Relaxed structures from a DFT study of Cl substituting for Mo at the (112)[1-10] symmetric tilt grain boundary in C11b MoSi2

They can include metastable forms and reference structures, such as a clean host or a free molecule. Learned potentials proposed many of the starting structures, and made any amorphous part.

A bicrystal and its third vector (ClMo55Si112), relaxed in r2SCAN:
168
Lattice="9.056 0 0 4.528 9.0347 0 0 0 28.2977" pbc="T T T"
Mo 1.132 0.517 0
Mo 5.66 0.517 0
Mo 5.66 5.034 0
Mo 10.189 5.034 0
Si 3.396 4.015 1.13
Si 7.924 4.014 1.13
Si 7.924 8.532 1.129
Si 12.452 8.532 1.13
Si 5.66 2.734 1.343
Si 10.188 2.734 1.343
Si 5.66 7.252 1.343
Si 10.188 7.251 1.343
Mo 3.396 1.692 2.199
Mo 7.925 1.692 2.201
Mo 3.396 6.21 2.2
Mo 7.924 6.209 2.2
Si 1.132 0.558 2.746
Si 5.66 0.558 2.745
Si 5.66 5.076 2.745
Si 10.188 5.076 2.746
Si 3.396 3.956 3.556
Si 7.925 3.955 3.556
Si 7.925 8.472 3.555
Si 12.453 8.472 3.555
Mo 5.66 2.82 4.089
Mo 10.189 2.82 4.09
Mo 5.661 7.337 4.09
Mo 10.188 7.337 4.089
Si 3.396 1.7 4.739
Si 7.924 1.701 4.743
Si 3.396 6.218 4.742
Si 7.925 6.217 4.742
Si 1.131 0.551 5.414
Si 5.662 0.551 5.412
Si 5.661 5.068 5.411
Si 10.188 5.067 5.414
Mo 3.396 3.953 6.087
Mo 7.925 3.952 6.089
Mo 7.926 8.469 6.087
Mo 12.451 8.471 6.085
Si 5.66 2.833 6.701
Si 10.188 2.833 6.706
Si 10.189 7.349 6.7
Si 5.66 7.351 6.702
Si 3.395 1.681 7.382
Si 7.927 1.685 7.402
Si 3.395 6.205 7.392
Si 7.925 6.199 7.396
Mo 1.13 0.564 8.013
Mo 5.661 0.565 8.013
Mo 5.663 5.08 8.007
Mo 10.186 5.079 8.02
Si 3.4 3.973 8.702
Si 7.926 3.963 8.694
Si 7.922 8.484 8.683
Si 12.452 8.487 8.691
Si 5.664 2.813 9.338
Si 10.184 7.334 9.349
Si 10.198 2.815 9.364
Si 5.658 7.331 9.353
Mo 3.383 1.686 9.992
Mo 7.946 1.698 10.028
Mo 3.391 6.22 9.981
Mo 7.925 6.21 10.009
Si 1.121 0.557 10.559
Si 5.661 0.553 10.552
Si 5.673 5.072 10.556
Si 10.201 5.082 10.57
Si 7.9 8.424 11.327
Si 3.43 4.015 11.39
Si 7.912 3.967 11.383
Si 12.438 8.456 11.381
Mo 5.684 2.793 11.838
Mo 5.643 7.327 11.897
Mo 10.158 7.357 11.89
Mo 10.198 2.835 11.99
Si 3.513 1.63 12.534
Si 3.359 6.266 12.735
Si 7.907 1.775 12.794
Si 7.836 6.286 12.785
Si 1.088 0.446 13.004
Si 5.699 0.505 13.01
Si 5.536 4.965 13.035
Si 10.03 5.129 13.021
Cl 2.489 3.122 14.149
Mo 7.86 3.971 14.148
Mo 7.878 8.547 14.149
Mo 12.442 8.488 14.149
Si 1.088 0.446 15.294
Si 5.7 0.506 15.288
Si 5.535 4.965 15.263
Si 10.03 5.129 15.276
Si 7.907 1.775 15.504
Si 7.836 6.286 15.512
Si 3.359 6.266 15.563
Si 3.514 1.63 15.763
Mo 10.198 2.835 16.308
Mo 5.643 7.327 16.4
Mo 10.158 7.357 16.407
Mo 5.684 2.793 16.459
Si 3.43 4.016 16.908
Si 7.912 3.967 16.915
Si 12.438 8.456 16.917
Si 7.9 8.424 16.971
Si 1.121 0.557 17.739
Si 5.661 0.553 17.746
Si 5.673 5.073 17.741
Si 10.201 5.082 17.728
Mo 3.383 1.687 18.306
Mo 7.946 1.698 18.269
Mo 3.391 6.22 18.316
Mo 7.925 6.21 18.288
Si 10.198 2.815 18.933
Si 5.658 7.331 18.945
Si 10.184 7.334 18.948
Si 5.664 2.813 18.96
Si 3.4 3.973 19.596
Si 7.926 3.964 19.604
Si 7.922 8.484 19.615
Si 12.452 8.487 19.607
Mo 1.13 0.564 20.284
Mo 5.661 0.565 20.284
Mo 5.663 5.081 20.29
Mo 10.186 5.079 20.277
Si 3.395 1.681 20.916
Si 7.927 1.685 20.895
Si 3.396 6.205 20.905
Si 7.925 6.199 20.901
Si 5.66 2.833 21.597
Si 10.188 2.833 21.592
Si 10.189 7.349 21.597
Si 5.66 7.351 21.596
Mo 3.396 3.953 22.21
Mo 7.925 3.952 22.209
Mo 7.926 8.47 22.211
Mo 12.451 8.471 22.212
Si 1.131 0.551 22.883
Si 5.662 0.551 22.886
Si 5.661 5.068 22.887
Si 10.188 5.067 22.883
Si 3.396 1.7 23.558
Si 7.924 1.701 23.554
Si 3.396 6.218 23.555
Si 7.925 6.217 23.555
Mo 5.66 2.82 24.209
Mo 10.189 2.82 24.207
Mo 5.661 7.337 24.208
Mo 10.188 7.337 24.208
Si 3.396 3.956 24.742
Si 7.925 3.955 24.741
Si 7.925 8.472 24.743
Si 12.453 8.472 24.742
Si 1.132 0.559 25.552
Si 5.66 0.558 25.552
Si 5.66 5.076 25.552
Si 10.188 5.076 25.551
Mo 3.396 1.692 26.098
Mo 7.925 1.692 26.097
Mo 3.396 6.21 26.098
Mo 7.924 6.209 26.098
Si 5.66 2.734 26.955
Si 10.188 2.734 26.954
Si 5.66 7.252 26.955
Si 10.188 7.251 26.955
Si 3.396 4.015 27.168
Si 7.924 4.014 27.168
Si 7.924 8.532 27.168
Si 12.452 8.532 27.168

A bicrystal and its third vector (ClMo27Si56), relaxed in r2SCAN:
84
Lattice="4.528 4.5174 -0.0002 -4.528 4.5174 0.0003 -0.0014 0.0002 28.431" pbc="T T T"
Mo -3.389 5.04 0.002
Mo 1.14 5.039 0.002
Si -1.125 4.02 1.131
Si 3.404 4.02 1.132
Si 1.14 2.74 1.346
Si 1.14 7.257 1.345
Mo -1.125 1.698 2.201
Mo -1.124 6.215 2.201
Si -3.388 5.081 2.748
Si 1.14 5.081 2.748
Si -1.124 3.96 3.557
Si 3.403 3.96 3.558
Mo 1.14 2.825 4.09
Mo 1.14 7.343 4.09
Si -1.125 1.706 4.743
Si -1.124 6.223 4.742
Si -3.389 5.075 5.416
Si 1.141 5.073 5.418
Mo -1.123 3.958 6.087
Mo 3.402 3.959 6.089
Si 1.139 2.84 6.705
Si 1.14 7.358 6.702
Si -1.123 1.693 7.398
Si -1.124 6.202 7.384
Mo -3.392 5.087 8.011
Mo 1.143 5.087 8.024
Si -1.124 3.976 8.691
Si 3.404 3.977 8.704
Si 1.132 7.341 9.333
Si 1.151 2.817 9.36
Mo -1.11 1.71 10.001
Mo -1.136 6.208 9.992
Si -3.39 5.088 10.577
Si 1.153 5.076 10.586
Si -1.152 3.902 11.369
Si 3.416 4.014 11.412
Mo 1.128 7.333 11.829
Mo 1.143 2.838 11.997
Si -1.104 6.116 12.519
Si -1.166 1.774 12.791
Si -3.551 4.922 13.083
Si 1.061 5.151 13.088
Cl 2.465 3.074 14.218
Mo -1.221 3.98 14.217
Si 1.053 5.152 15.344
Si -3.562 4.922 15.353
Si -1.17 1.774 15.643
Si -1.109 6.115 15.916
Mo 1.14 2.839 16.436
Mo 1.125 7.333 16.605
Si 3.413 4.014 17.023
Si -1.156 3.902 17.066
Si 1.15 5.076 17.847
Si -3.393 5.087 17.857
Mo -1.113 1.71 18.433
Mo -1.139 6.207 18.442
Si 1.148 2.817 19.074
Si 1.129 7.34 19.101
Si -1.127 3.976 19.744
Si 3.401 3.976 19.73
Mo -3.395 5.086 20.423
Mo 1.14 5.087 20.41
Si -1.126 1.693 21.036
Si -1.128 6.202 21.051
Si 1.136 2.84 21.729
Si 1.136 7.358 21.732
Mo -1.126 3.958 22.348
Mo 3.399 3.959 22.345
Si -3.392 5.075 23.018
Si 1.137 5.073 23.016
Si -1.128 1.706 23.691
Si -1.127 6.223 23.693
Mo 1.137 2.825 24.344
Mo 1.137 7.343 24.344
Si -1.127 3.96 24.877
Si 3.4 3.96 24.875
Si -3.391 5.082 25.687
Si 1.137 5.082 25.686
Mo -1.127 1.698 26.233
Mo -1.127 6.215 26.234
Si 1.137 2.74 27.088
Si 1.137 7.257 27.089
Si -1.128 4.02 27.303
Si 3.401 4.02 27.302
